Relaxed surfaces of Zr3TiC4 (R-3m)

Miller indices refer to the conventional cell with roughly a = 3.3 Å, c = 32.0 Å. A slab's termination, or an adsorbate's site, needn't be the most stable one. Unless it was free, the lattice is the bulk crystal's, which may come from another functional.

A (01-15) slab (32 C, 8 Ti and 24 Zr atoms), relaxed in r2SCAN with the first 24 atoms held:
64
Lattice="6.5479 0 0 1.637 11.65 0 0 0 25.0566" pbc="T T F"
Zr 3.274 5.899 10.706
Zr 6.548 5.899 10.706
C 1.637 4.262 11.013
C 4.911 4.262 11.013
Zr 3.274 2.624 11.32
Zr 6.548 2.624 11.32
C 1.637 0.992 11.63
C 4.911 0.992 11.63
Ti 1.637 11.149 12.002
Ti 4.911 11.149 12.002
C 3.274 9.657 12.373
C 6.548 9.657 12.373
Zr 1.637 8.025 12.683
Zr 4.911 8.025 12.683
C 3.274 6.386 12.99
C 6.548 6.386 12.99
Zr 1.637 4.749 13.297
Zr 4.911 4.749 13.297
C 3.274 3.112 13.605
C 6.548 3.112 13.605
Zr 1.637 1.474 13.912
Zr 4.911 1.474 13.912
C 1.637 11.492 14.222
C 4.911 11.492 14.222
Zr 1.637 10.231 7.616
Zr 4.912 10.231 7.616
C 3.274 8.8 7.727
C 6.548 8.801 7.734
Zr 1.638 7.017 8.164
Zr 4.91 7.017 8.162
C 3.274 5.44 8.373
C 6.549 5.444 8.377
Zr 1.638 3.777 8.787
Zr 4.91 3.777 8.787
C 3.276 2.116 9.069
C 6.549 2.119 9.072
Ti 1.637 0.676 9.588
Ti 4.91 0.678 9.586
C 1.639 10.796 9.714
C 4.91 10.798 9.714
Zr 3.274 9.168 10.122
Zr 6.548 9.168 10.125
C 1.638 7.525 10.334
C 4.908 7.525 10.331
Ti 3.278 9.98 14.42
Ti 6.555 10.04 14.489
C 4.843 8.517 14.946
C 1.658 8.491 14.982
Zr 3.26 6.782 15.201
Zr 6.52 6.788 15.352
C 1.661 5.169 15.578
C 4.89 5.156 15.562
Zr 3.275 3.589 15.826
Zr 6.555 3.57 15.837
C 1.645 1.959 16.195
C 4.967 1.95 16.234
Zr 3.327 0.438 16.399
Zr 6.519 0.396 16.435
C 6.54 10.422 16.702
Ti 5.066 9.027 16.937
Ti 1.302 8.898 17.014
C 3.47 10.627 17.304
C 6.394 7.742 17.366
C 3.018 9.634 17.956

A (0 1 -1 11) slab (48 C, 12 Ti and 36 Zr atoms), relaxed in r2SCAN:
96
Lattice="6.5479 0 0 1.637 14.882 0 0 0 27.1727" pbc="T T F"
Ti 6.551 11.76 7.59
C 1.456 13.056 7.721
C 5.094 13.058 7.731
Zr 3.277 14.568 7.963
Zr 6.55 14.719 8.009
C 3.25 1.421 8.192
C 6.573 1.421 8.206
Zr 1.636 3.034 8.524
Zr 4.913 3.063 8.542
C 3.276 4.687 8.776
C 6.546 4.69 8.764
Zr 4.913 6.296 9.149
Zr 1.637 6.291 9.152
C 3.274 7.903 9.427
C 6.548 7.881 9.436
C 6.547 10.921 9.553
Ti 1.694 9.332 9.759
Ti 4.861 9.334 9.763
C 3.273 10.791 9.848
Zr 1.661 12.559 9.948
Zr 4.889 12.561 9.943
C 3.275 14.217 10.156
C 6.548 14.273 10.244
Zr 3.272 1.022 10.509
Zr 6.55 1.023 10.506
C 1.635 2.673 10.75
C 4.913 2.677 10.75
Zr 3.274 4.305 11.092
Zr 6.548 4.306 11.096
C 1.643 5.938 11.373
C 4.906 5.94 11.374
Ti 3.274 7.419 11.643
Ti 6.549 7.455 11.609
C 1.627 8.987 11.796
C 4.926 8.988 11.791
Zr 3.274 10.643 12.089
Zr 6.551 10.637 12.084
C 1.632 12.273 12.278
C 4.917 12.274 12.303
Zr 3.271 13.901 12.546
Zr 6.55 13.897 12.512
C 3.268 0.688 12.785
C 6.552 0.68 12.819
Zr 1.636 2.317 13.08
Zr 4.91 2.32 13.084
C 3.273 3.958 13.394
C 6.548 3.968 13.378
Ti 1.629 5.486 13.587
Ti 4.919 5.488 13.585
C 3.275 7.016 13.778
C 6.548 7.006 13.794
Zr 1.638 8.653 14.089
Zr 4.912 8.657 14.093
C 3.28 10.286 14.388
C 6.544 10.294 14.354
Zr 4.914 11.954 14.627
Zr 1.634 11.959 14.661
C 3.268 13.582 14.87
C 6.553 13.583 14.895
Zr 3.274 0.331 15.084
Zr 6.545 0.336 15.088
C 1.622 1.986 15.381
C 4.921 1.987 15.377
Ti 3.274 3.554 15.529
Ti 6.547 3.518 15.563
C 1.642 5.034 15.798
C 4.905 5.036 15.799
Zr 3.274 6.669 16.081
Zr 6.548 6.668 16.076
C 1.635 8.297 16.422
C 4.913 8.301 16.422
Zr 3.276 9.951 16.664
Zr 6.546 9.951 16.666
C 1.637 11.582 16.929
C 4.91 11.638 17.016
Zr 3.295 13.295 17.229
Zr 6.524 13.296 17.225
C 3.275 0.183 17.325
Ti 1.687 1.64 17.41
Ti 4.854 1.642 17.414
C 6.549 0.053 17.619
C 3.274 3.071 17.746
C 6.548 3.092 17.737
Zr 1.635 4.677 18.024
Zr 4.911 4.683 18.021
C 3.272 6.287 18.396
C 6.55 6.283 18.409
Zr 1.635 7.911 18.631
Zr 4.912 7.939 18.649
C 3.298 9.553 18.98
C 6.523 9.553 18.967
Zr 1.635 11.137 19.163
Zr 4.908 11.288 19.21
C 3.091 12.798 19.442
C 6.729 12.8 19.451
Ti 1.634 14.096 19.582

A (0 1 -1 11) slab (48 C, 12 Ti and 36 Zr atoms), relaxed in r2SCAN:
96
Lattice="6.5479 0 0 1.637 14.882 0 0 0 27.1727" pbc="T T F"
Zr 6.551 0.449 7.46
C 1.496 1.852 7.791
C 5.055 1.851 7.805
Zr 3.277 3.282 8.114
Zr 6.55 3.44 8.197
C 4.881 4.977 8.444
C 1.668 4.972 8.464
Ti 3.274 6.355 8.765
Ti 6.548 6.404 8.779
C 1.629 7.927 8.789
C 4.921 7.924 8.798
Zr 3.275 9.56 9.022
Zr 6.549 9.57 9.022
C 1.639 11.219 9.2
C 4.911 11.241 9.203
Zr 3.3 12.862 9.534
Zr 6.528 12.866 9.538
C 1.637 14.546 9.529
C 4.91 14.451 9.814
Zr 1.659 1.288 10.033
Zr 4.892 1.288 10.029
C 3.275 2.907 10.32
C 6.546 2.95 10.406
Ti 1.65 4.447 10.631
Ti 4.902 4.44 10.641
C 3.272 5.977 10.805
C 6.548 5.992 10.804
Zr 1.637 7.632 11.079
Zr 4.912 7.633 11.077
C 3.277 9.279 11.255
C 6.546 9.283 11.258
Zr 1.638 10.924 11.527
Zr 4.912 10.907 11.537
C 6.564 12.576 11.745
C 3.263 12.575 11.751
Zr 1.641 14.221 12.108
Zr 4.909 14.222 12.079
C 1.63 0.965 12.346
C 4.919 0.967 12.378
Ti 6.552 2.469 12.545
Ti 3.271 2.466 12.59
C 1.643 4.009 12.8
C 4.904 4.017 12.773
Zr 3.274 5.636 13.087
Zr 6.546 5.639 13.086
C 1.637 7.297 13.348
C 4.91 7.291 13.358
Zr 3.272 8.939 13.587
Zr 6.55 8.94 13.585
C 1.637 10.583 13.825
C 4.912 10.588 13.815
Zr 3.276 12.24 14.086
Zr 6.548 12.243 14.085
C 1.631 13.871 14.373
C 4.918 13.863 14.4
Ti 1.633 0.528 14.627
Ti 4.914 0.532 14.583
C 3.266 2.031 14.794
C 6.555 2.032 14.826
Zr 1.633 3.659 15.064
Zr 4.912 3.658 15.094
C 3.258 5.304 15.427
C 6.559 5.305 15.421
Zr 1.636 6.956 15.646
Zr 4.91 6.973 15.636
C 3.276 8.596 15.914
C 6.545 8.601 15.917
Zr 1.637 10.247 16.093
Zr 4.91 10.247 16.096
C 3.274 11.888 16.369
C 6.55 11.902 16.367
Ti 1.624 13.432 16.542
Ti 4.92 13.439 16.531
C 1.639 0.048 16.767
C 4.91 0.091 16.852
Zr 3.293 1.71 17.144
Zr 6.526 1.71 17.139
C 4.912 3.428 17.359
C 1.637 3.333 17.644
Zr 3.294 5.013 17.635
Zr 6.522 5.017 17.639
C 4.911 6.639 17.97
C 1.635 6.66 17.972
Zr 3.273 8.309 18.151
Zr 6.546 8.32 18.15
C 1.645 9.953 18.383
C 4.901 9.956 18.375
Ti 3.274 11.475 18.394
Ti 6.548 11.524 18.408
C 1.606 12.907 18.708
C 4.94 12.903 18.729
Zr 3.272 14.44 18.975
Zr 6.545 14.597 19.059
C 0.141 1.145 19.382
C 3.13 1.146 19.368
Zr 1.633 2.548 19.713
